Relaxed structures from a DFT study of the reaction SiHCl(g) + H* → SiH2Cl* (insertion in a surface bond) at a surface Si atom on H-covered Si(110)

They can include metastable forms and reference structures, such as a clean host or a free molecule. Learned potentials proposed many of the starting structures, and made any amorphous part.

A slab (ClH25Si61), relaxed in r2SCAN+rVV10 with the first 24 atoms held:
87
Lattice="11.5311 0 0 0 10.8716 0 0 0 25" pbc="T T F"
H 0 0.499 6
H 3.844 0.499 6
H 7.687 0.499 6
H 1.922 3.578 6
H 5.766 3.578 6
H 9.609 3.578 6
H 0 5.934 6
H 3.844 5.934 6
H 7.687 5.934 6
H 1.922 9.014 6
H 5.766 9.014 6
H 9.609 9.014 6
Si 0 1.359 7.217
Si 3.844 1.359 7.217
Si 7.687 1.359 7.217
Si 1.922 2.718 7.217
Si 5.766 2.718 7.217
Si 9.609 2.718 7.217
Si 0 6.795 7.217
Si 3.844 6.795 7.217
Si 7.687 6.795 7.217
Si 1.922 8.154 7.217
Si 5.766 8.154 7.217
Si 9.609 8.154 7.217
Si 0 0 9.131
Si 3.842 0 9.131
Si 7.687 0.001 9.129
Si 1.921 4.076 9.13
Si 5.764 4.076 9.131
Si 9.61 4.077 9.13
Si 0 5.434 9.126
Si 3.843 5.433 9.129
Si 7.688 5.433 9.13
Si 1.921 9.513 9.133
Si 5.764 9.515 9.126
Si 9.609 9.515 9.129
Si 7.686 1.363 11.045
Si 9.611 2.717 11.048
Si 3.842 6.798 11.045
Si 7.688 6.795 11.046
Si 11.53 6.795 11.041
Si 5.766 8.152 11.038
Si 9.609 8.155 11.046
Si 0.003 1.357 11.053
Si 3.839 1.354 11.054
Si 1.923 2.72 11.051
Si 5.761 2.718 11.051
Si 1.919 8.154 11.054
Si 5.769 9.519 12.947
Si 0.004 -0.001 12.977
Si 7.691 0.006 12.962
Si 1.917 4.079 12.972
Si 5.764 4.076 12.973
Si 9.607 4.075 12.967
Si 3.841 5.437 12.965
Si 7.685 5.435 12.966
Si 11.526 5.438 12.956
Si 1.919 9.495 12.989
Si 9.609 9.516 12.964
Si 3.838 10.866 12.977
Si 3.849 6.862 14.846
Si 0.003 1.372 14.885
Si 3.845 1.368 14.885
Si 7.69 1.366 14.876
Si 1.925 2.716 14.887
Si 5.769 2.707 14.883
Si 9.61 2.711 14.881
Si 7.689 6.8 14.877
Si 11.503 6.78 14.879
Si 1.889 8.132 14.923
Si 5.788 8.169 14.866
Si 9.604 8.151 14.874
H 3.968 5.666 15.949
H 0.002 0.498 16.098
H 3.842 0.496 16.098
H 7.692 0.488 16.085
H 1.929 3.599 16.094
H 5.769 3.581 16.096
H 9.603 3.586 16.092
H 7.676 5.933 16.094
H 11.447 5.875 16.06
H 1.909 9.011 16.128
H 9.606 9.02 16.089
H 5.78 9.059 16.062
H 4.302 7.433 17.353
Si 4.074 5.95 17.624
Cl 2.013 6.097 18.078

A slab (ClH25Si61), relaxed in r2SCAN+rVV10 with the first 24 atoms held:
87
Lattice="11.5311 0 0 0 10.8716 0 0 0 25" pbc="T T F"
H 0 0.499 6
H 3.844 0.499 6
H 7.687 0.499 6
H 1.922 3.578 6
H 5.766 3.578 6
H 9.609 3.578 6
H 0 5.934 6
H 3.844 5.934 6
H 7.687 5.934 6
H 1.922 9.014 6
H 5.766 9.014 6
H 9.609 9.014 6
Si 0 1.359 7.217
Si 3.844 1.359 7.217
Si 7.687 1.359 7.217
Si 1.922 2.718 7.217
Si 5.766 2.718 7.217
Si 9.609 2.718 7.217
Si 0 6.795 7.217
Si 3.844 6.795 7.217
Si 7.687 6.795 7.217
Si 1.922 8.154 7.217
Si 5.766 8.154 7.217
Si 9.609 8.154 7.217
Si 3.844 -0.001 9.133
Si 1.923 4.078 9.127
Si 5.765 4.08 9.128
Si 9.61 4.079 9.13
Si 0.002 5.436 9.13
Si 3.844 5.437 9.131
Si 7.687 5.436 9.131
Si 1.923 9.512 9.132
Si 5.764 9.512 9.132
Si 9.609 9.512 9.129
Si 0 10.869 9.129
Si 7.687 10.869 9.126
Si 0.001 1.358 11.047
Si 7.689 1.36 11.04
Si 1.922 2.717 11.042
Si 5.765 2.714 11.043
Si 9.611 2.718 11.047
Si 0.002 6.795 11.049
Si 9.609 8.149 11.045
Si 3.843 1.358 11.055
Si 3.845 6.794 11.052
Si 7.684 6.795 11.051
Si 1.925 8.156 11.054
Si 5.762 8.158 11.055
Si 7.693 10.866 12.949
Si 3.845 0.017 12.99
Si 1.918 4.074 12.958
Si 5.764 4.077 12.962
Si 9.608 4.076 12.967
Si 0 5.437 12.969
Si 3.839 5.435 12.973
Si 7.688 5.437 12.972
Si 1.928 9.515 12.978
Si 5.763 9.517 12.979
Si 9.614 9.508 12.962
Si 0.002 10.87 12.966
Si 5.771 2.654 14.84
Si 7.707 1.346 14.869
Si 3.813 1.379 14.925
Si 11.527 1.363 14.877
Si 1.897 2.732 14.883
Si 9.611 2.712 14.88
Si 0.002 6.802 14.881
Si 3.847 6.797 14.888
Si 7.694 6.805 14.883
Si 1.926 8.142 14.886
Si 5.768 8.142 14.888
Si 9.614 8.148 14.876
H 5.847 3.851 15.942
H -0.001 0.492 16.092
H 3.838 0.497 16.127
H 7.694 0.454 16.065
H 1.844 3.639 16.063
H 9.598 3.581 16.097
H 3.846 5.915 16.095
H 7.701 5.929 16.094
H 11.526 5.928 16.093
H 1.924 9.016 16.099
H 5.766 9.015 16.101
H 9.613 9.025 16.086
H 6.337 2.166 17.403
Si 5.97 3.629 17.627
Cl 3.93 3.308 18.082
